Relaxed structures from a DFT study of CN adsorbed on Al-terminated θ-CuAl2(001)

They can include metastable forms and reference structures, such as a clean host or a free molecule. Learned potentials proposed many of the starting structures, and made any amorphous part.

A slab (Al64CCu24N), relaxed in rev-vdW-DF2 with the first 48 atoms held:
90
Lattice="12.0884 0 0 0 12.0884 0 0 0 22.5" pbc="T T F"
Al 3.979 0.957 6
Al 10.023 0.957 6
Al 0.957 2.065 6
Al 7.001 2.065 6
Al 5.088 3.979 6
Al 11.132 3.979 6
Al 2.065 5.088 6
Al 8.11 5.088 6
Al 3.979 7.001 6
Al 10.023 7.001 6
Al 0.957 8.11 6
Al 7.001 8.11 6
Al 5.088 10.023 6
Al 11.132 10.023 6
Al 2.065 11.132 6
Al 8.11 11.132 6
Cu 0 0 7.218
Cu 6.044 0 7.218
Cu 3.022 3.022 7.218
Cu 9.066 3.022 7.218
Cu 0 6.044 7.218
Cu 6.044 6.044 7.218
Cu 3.022 9.066 7.218
Cu 9.066 9.066 7.218
Al 2.065 0.957 8.435
Al 8.11 0.957 8.435
Al 5.088 2.065 8.435
Al 11.132 2.065 8.435
Al 0.957 3.979 8.435
Al 7.001 3.979 8.435
Al 3.979 5.088 8.435
Al 10.023 5.088 8.435
Al 2.065 7.001 8.435
Al 8.11 7.001 8.435
Al 5.088 8.11 8.435
Al 11.132 8.11 8.435
Al 0.957 10.023 8.435
Al 7.001 10.023 8.435
Al 3.979 11.132 8.435
Al 10.023 11.132 8.435
Cu 0 0 9.653
Cu 6.044 0 9.653
Cu 3.022 3.022 9.653
Cu 9.066 3.022 9.653
Cu 0 6.044 9.653
Cu 6.044 6.044 9.653
Cu 3.022 9.066 9.653
Cu 9.066 9.066 9.653
Al 3.966 0.95 10.814
Al 10.003 0.937 10.816
Al 0.94 2.081 10.815
Al 6.98 2.072 10.804
Al 5.108 3.97 10.801
Al 11.147 3.962 10.815
Al 2.088 5.11 10.818
Al 8.122 5.093 10.816
Al 3.984 7.006 10.767
Al 10.016 6.988 10.814
Al 0.948 8.13 10.801
Al 11.139 10.001 10.804
Al 2.071 11.144 10.816
Al 8.106 11.128 10.765
Al 6.976 8.136 10.87
Al 5.114 9.997 10.87
Cu 12.08 0.006 12.114
Cu 3.013 3.025 12.114
Cu 9.073 3.014 12.114
Cu 0.004 6.035 12.114
Cu 6.051 6.061 12.139
Cu 3.04 9.072 12.139
Cu 9.044 9.058 12.138
Cu 6.036 12.066 12.138
Al 8.224 6.883 13.046
Al 3.862 11.246 13.046
Al 2.027 0.991 13.143
Al 8.138 0.991 13.1
Al 5.103 2.1 13.101
Al 11.164 2.098 13.103
Al 0.925 3.947 13.107
Al 6.983 3.936 13.101
Al 3.952 5.034 13.104
Al 10.058 5.048 13.143
Al 2.011 6.975 13.104
Al 11.167 8.126 13.101
Al 0.914 10.005 13.101
Al 10.057 11.16 13.1
Al 4.607 7.628 13.37
Al 7.438 10.46 13.356
C 5.682 8.704 14.695
N 6.517 9.538 14.79

A slab (Al64CCu24N), relaxed in rev-vdW-DF2 with the first 48 atoms held:
90
Lattice="12.0884 0 0 0 12.0884 0 0 0 22.5" pbc="T T F"
Al 3.979 0.957 6
Al 10.023 0.957 6
Al 0.957 2.065 6
Al 7.001 2.065 6
Al 5.088 3.979 6
Al 11.132 3.979 6
Al 2.065 5.088 6
Al 8.11 5.088 6
Al 3.979 7.001 6
Al 10.023 7.001 6
Al 0.957 8.11 6
Al 7.001 8.11 6
Al 5.088 10.023 6
Al 11.132 10.023 6
Al 2.065 11.132 6
Al 8.11 11.132 6
Cu 0 0 7.218
Cu 6.044 0 7.218
Cu 3.022 3.022 7.218
Cu 9.066 3.022 7.218
Cu 0 6.044 7.218
Cu 6.044 6.044 7.218
Cu 3.022 9.066 7.218
Cu 9.066 9.066 7.218
Al 2.065 0.957 8.435
Al 8.11 0.957 8.435
Al 5.088 2.065 8.435
Al 11.132 2.065 8.435
Al 0.957 3.979 8.435
Al 7.001 3.979 8.435
Al 3.979 5.088 8.435
Al 10.023 5.088 8.435
Al 2.065 7.001 8.435
Al 8.11 7.001 8.435
Al 5.088 8.11 8.435
Al 11.132 8.11 8.435
Al 0.957 10.023 8.435
Al 7.001 10.023 8.435
Al 3.979 11.132 8.435
Al 10.023 11.132 8.435
Cu 0 0 9.653
Cu 6.044 0 9.653
Cu 3.022 3.022 9.653
Cu 9.066 3.022 9.653
Cu 0 6.044 9.653
Cu 6.044 6.044 9.653
Cu 3.022 9.066 9.653
Cu 9.066 9.066 9.653
Al 0.931 2.066 10.822
Al 7.002 2.059 10.803
Al 5.121 3.971 10.824
Al 11.134 3.98 10.797
Al 2.067 5.127 10.822
Al 3.974 6.997 10.804
Al 9.999 6.982 10.828
Al 0.959 8.128 10.815
Al 6.988 8.105 10.831
Al 5.091 10.006 10.822
Al 11.152 10.027 10.837
Al 2.074 11.144 10.8
Al 8.128 11.151 10.829
Al 3.981 0.924 10.857
Al 10.03 0.977 10.857
Al 8.097 5.059 10.864
Cu 3.036 3.003 11.96
Cu -0.001 0.028 12.15
Cu 0.022 6.064 12.139
Cu 3.033 9.065 12.089
Cu 9.077 9.064 12.133
Cu 6.022 12.061 12.144
Cu 9.088 3.02 12.167
Cu 6.031 5.993 12.163
Al 11.303 2.23 13.081
Al 6.872 3.796 13.083
Al 10.018 5.124 13.129
Al 8.145 6.955 13.116
Al 2.098 7.066 13.121
Al 11.236 8.221 13.075
Al 6.939 9.925 13.086
Al 3.906 11.104 13.098
Al 9.954 11.199 13.103
Al 8.086 0.956 13.155
Al 5.06 8.081 13.154
Al 1.036 10.078 13.181
Al 2.018 0.86 13.342
Al 0.994 4.142 13.349
Al 3.948 5.215 13.276
Al 5.078 1.877 13.399
C 3.185 2.406 13.913
N 2.831 3.741 13.899

A slab (Al64CCu24N), relaxed in rev-vdW-DF2 with the first 48 atoms held:
90
Lattice="12.0884 0 0 0 12.0884 0 0 0 22.5" pbc="T T F"
Al 3.979 0.957 6
Al 10.023 0.957 6
Al 0.957 2.065 6
Al 7.001 2.065 6
Al 5.088 3.979 6
Al 11.132 3.979 6
Al 2.065 5.088 6
Al 8.11 5.088 6
Al 3.979 7.001 6
Al 10.023 7.001 6
Al 0.957 8.11 6
Al 7.001 8.11 6
Al 5.088 10.023 6
Al 11.132 10.023 6
Al 2.065 11.132 6
Al 8.11 11.132 6
Cu 0 0 7.218
Cu 6.044 0 7.218
Cu 3.022 3.022 7.218
Cu 9.066 3.022 7.218
Cu 0 6.044 7.218
Cu 6.044 6.044 7.218
Cu 3.022 9.066 7.218
Cu 9.066 9.066 7.218
Al 2.065 0.957 8.435
Al 8.11 0.957 8.435
Al 5.088 2.065 8.435
Al 11.132 2.065 8.435
Al 0.957 3.979 8.435
Al 7.001 3.979 8.435
Al 3.979 5.088 8.435
Al 10.023 5.088 8.435
Al 2.065 7.001 8.435
Al 8.11 7.001 8.435
Al 5.088 8.11 8.435
Al 11.132 8.11 8.435
Al 0.957 10.023 8.435
Al 7.001 10.023 8.435
Al 3.979 11.132 8.435
Al 10.023 11.132 8.435
Cu 0 0 9.653
Cu 6.044 0 9.653
Cu 3.022 3.022 9.653
Cu 9.066 3.022 9.653
Cu 0 6.044 9.653
Cu 6.044 6.044 9.653
Cu 3.022 9.066 9.653
Cu 9.066 9.066 9.653
Al 3.965 0.945 10.806
Al 9.999 0.949 10.786
Al 0.93 2.071 10.813
Al 5.113 3.953 10.79
Al 11.13 3.961 10.817
Al 2.076 5.096 10.82
Al 8.121 5.101 10.806
Al 3.97 6.99 10.82
Al 10.015 6.995 10.811
Al 0.942 8.124 10.812
Al 6.995 8.136 10.813
Al 5.106 10.025 10.817
Al 11.13 10.024 10.84
Al 2.071 11.14 10.811
Al 8.117 11.155 10.786
Al 7.015 2.051 10.878
Cu 6.056 0.033 12.134
Cu 2.994 3.019 12.12
Cu 9.034 3.01 12.134
Cu 0.003 6.034 12.126
Cu 6.047 6.072 12.12
Cu 3.033 9.063 12.126
Cu 9.076 9.086 12.128
Cu 12.068 12.079 12.128
Al 9.856 11.299 13.03
Al 2.085 0.91 13.09
Al 11.088 2.048 13.126
Al 5.08 2.125 13.087
Al 0.871 3.902 13.081
Al 6.942 3.986 13.088
Al 3.978 5.088 13.106
Al 9.992 5.106 13.101
Al 2.118 6.948 13.088
Al 8.156 6.981 13.09
Al 11.17 8.132 13.103
Al 5.165 8.195 13.081
Al 0.934 9.986 13.103
Al 7.019 10.067 13.127
Al 3.96 11.163 13.101
Al 7.987 1.079 13.427
C 7.606 1.462 15.324
N 7.408 1.661 16.459

A slab (Al64CCu24N), relaxed in rev-vdW-DF2 with the first 48 atoms held:
90
Lattice="12.0884 0 0 0 12.0884 0 0 0 22.5" pbc="T T F"
Al 3.979 0.957 6
Al 10.023 0.957 6
Al 0.957 2.065 6
Al 7.001 2.065 6
Al 5.088 3.979 6
Al 11.132 3.979 6
Al 2.065 5.088 6
Al 8.11 5.088 6
Al 3.979 7.001 6
Al 10.023 7.001 6
Al 0.957 8.11 6
Al 7.001 8.11 6
Al 5.088 10.023 6
Al 11.132 10.023 6
Al 2.065 11.132 6
Al 8.11 11.132 6
Cu 0 0 7.218
Cu 6.044 0 7.218
Cu 3.022 3.022 7.218
Cu 9.066 3.022 7.218
Cu 0 6.044 7.218
Cu 6.044 6.044 7.218
Cu 3.022 9.066 7.218
Cu 9.066 9.066 7.218
Al 2.065 0.957 8.435
Al 8.11 0.957 8.435
Al 5.088 2.065 8.435
Al 11.132 2.065 8.435
Al 0.957 3.979 8.435
Al 7.001 3.979 8.435
Al 3.979 5.088 8.435
Al 10.023 5.088 8.435
Al 2.065 7.001 8.435
Al 8.11 7.001 8.435
Al 5.088 8.11 8.435
Al 11.132 8.11 8.435
Al 0.957 10.023 8.435
Al 7.001 10.023 8.435
Al 3.979 11.132 8.435
Al 10.023 11.132 8.435
Cu 0 0 9.653
Cu 6.044 0 9.653
Cu 3.022 3.022 9.653
Cu 9.066 3.022 9.653
Cu 0 6.044 9.653
Cu 6.044 6.044 9.653
Cu 3.022 9.066 9.653
Cu 9.066 9.066 9.653
Al 3.969 0.943 10.822
Al 10.003 0.963 10.819
Al 0.94 2.076 10.808
Al 6.993 2.088 10.803
Al 5.113 3.966 10.791
Al 11.133 3.972 10.814
Al 2.091 5.088 10.807
Al 3.971 6.984 10.794
Al 10 6.985 10.754
Al 0.938 8.12 10.818
Al 6.991 8.108 10.817
Al 5.096 10.008 10.814
Al 11.125 10.006 10.827
Al 2.068 11.135 10.827
Al 8.111 11.153 10.825
Al 8.087 5.101 10.915
Cu 6.041 0.023 12.136
Cu 3.027 3.013 12.112
Cu 0.054 6.042 12.102
Cu 6.061 6.045 12.095
Cu 2.997 9.064 12.129
Cu 9.037 9.085 12.144
Cu 12.08 12.077 12.129
Cu 9.034 3.095 12.179
Al 10.006 5.262 13.001
Al 2.09 0.923 13.098
Al 8.121 0.989 13.119
Al 11.145 2.093 13.106
Al 5.182 2.186 13.054
Al 0.93 3.928 13.089
Al 4.032 5.058 13.123
Al 2.166 6.917 13.074
Al 11.057 8.031 13.146
Al 5.076 8.107 13.093
Al 0.832 9.911 13.076
Al 6.918 9.989 13.089
Al 3.943 11.157 13.105
Al 9.964 11.206 13.091
Al 8.053 7.13 13.268
Al 7.004 4.049 13.427
C 7.57 6.032 14.954
N 7.289 4.912 15.247

A slab (Al64CCu24N), relaxed in rev-vdW-DF2 with the first 48 atoms held:
90
Lattice="12.0884 0 0 0 12.0884 0 0 0 22.5" pbc="T T F"
Al 3.979 0.957 6
Al 10.023 0.957 6
Al 0.957 2.065 6
Al 7.001 2.065 6
Al 5.088 3.979 6
Al 11.132 3.979 6
Al 2.065 5.088 6
Al 8.11 5.088 6
Al 3.979 7.001 6
Al 10.023 7.001 6
Al 0.957 8.11 6
Al 7.001 8.11 6
Al 5.088 10.023 6
Al 11.132 10.023 6
Al 2.065 11.132 6
Al 8.11 11.132 6
Cu 0 0 7.218
Cu 6.044 0 7.218
Cu 3.022 3.022 7.218
Cu 9.066 3.022 7.218
Cu 0 6.044 7.218
Cu 6.044 6.044 7.218
Cu 3.022 9.066 7.218
Cu 9.066 9.066 7.218
Al 2.065 0.957 8.435
Al 8.11 0.957 8.435
Al 5.088 2.065 8.435
Al 11.132 2.065 8.435
Al 0.957 3.979 8.435
Al 7.001 3.979 8.435
Al 3.979 5.088 8.435
Al 10.023 5.088 8.435
Al 2.065 7.001 8.435
Al 8.11 7.001 8.435
Al 5.088 8.11 8.435
Al 11.132 8.11 8.435
Al 0.957 10.023 8.435
Al 7.001 10.023 8.435
Al 3.979 11.132 8.435
Al 10.023 11.132 8.435
Cu 0 0 9.653
Cu 6.044 0 9.653
Cu 3.022 3.022 9.653
Cu 9.066 3.022 9.653
Cu 0 6.044 9.653
Cu 6.044 6.044 9.653
Cu 3.022 9.066 9.653
Cu 9.066 9.066 9.653
Al 3.971 0.939 10.795
Al 10.006 0.948 10.753
Al 0.938 2.073 10.815
Al 7.001 2.058 10.833
Al 5.102 3.962 10.816
Al 11.124 3.962 10.83
Al 2.07 5.094 10.828
Al 8.113 5.115 10.817
Al 3.973 6.993 10.829
Al 10.004 7.009 10.818
Al 0.943 8.118 10.809
Al 6.994 8.131 10.798
Al 5.113 10.01 10.794
Al 11.135 10.017 10.821
Al 2.091 11.132 10.807
Al 8.093 11.157 10.897
Cu 6.066 0.005 12.097
Cu 3 3.022 12.128
Cu 9.039 3.046 12.145
Cu 12.078 6.022 12.132
Cu 6.04 6.07 12.132
Cu 3.037 9.057 12.117
Cu 0.051 12.081 12.104
Cu 9.046 9.142 12.171
Al 9.98 11.331 12.991
Al 2.154 0.884 13.078
Al 5.085 2.076 13.086
Al 0.827 3.85 13.073
Al 6.926 3.956 13.089
Al 3.941 5.119 13.103
Al 9.94 5.181 13.087
Al 2.084 6.97 13.106
Al 8.095 7.064 13.137
Al 11.152 8.129 13.106
Al 5.2 8.231 13.066
Al 0.934 9.966 13.086
Al 4.023 11.118 13.116
Al 11.041 1.972 13.16
Al 8.019 1.101 13.354
Al 7.012 10.096 13.381
C 7.334 11.398 14.971
N 7.6 0.423 15.282
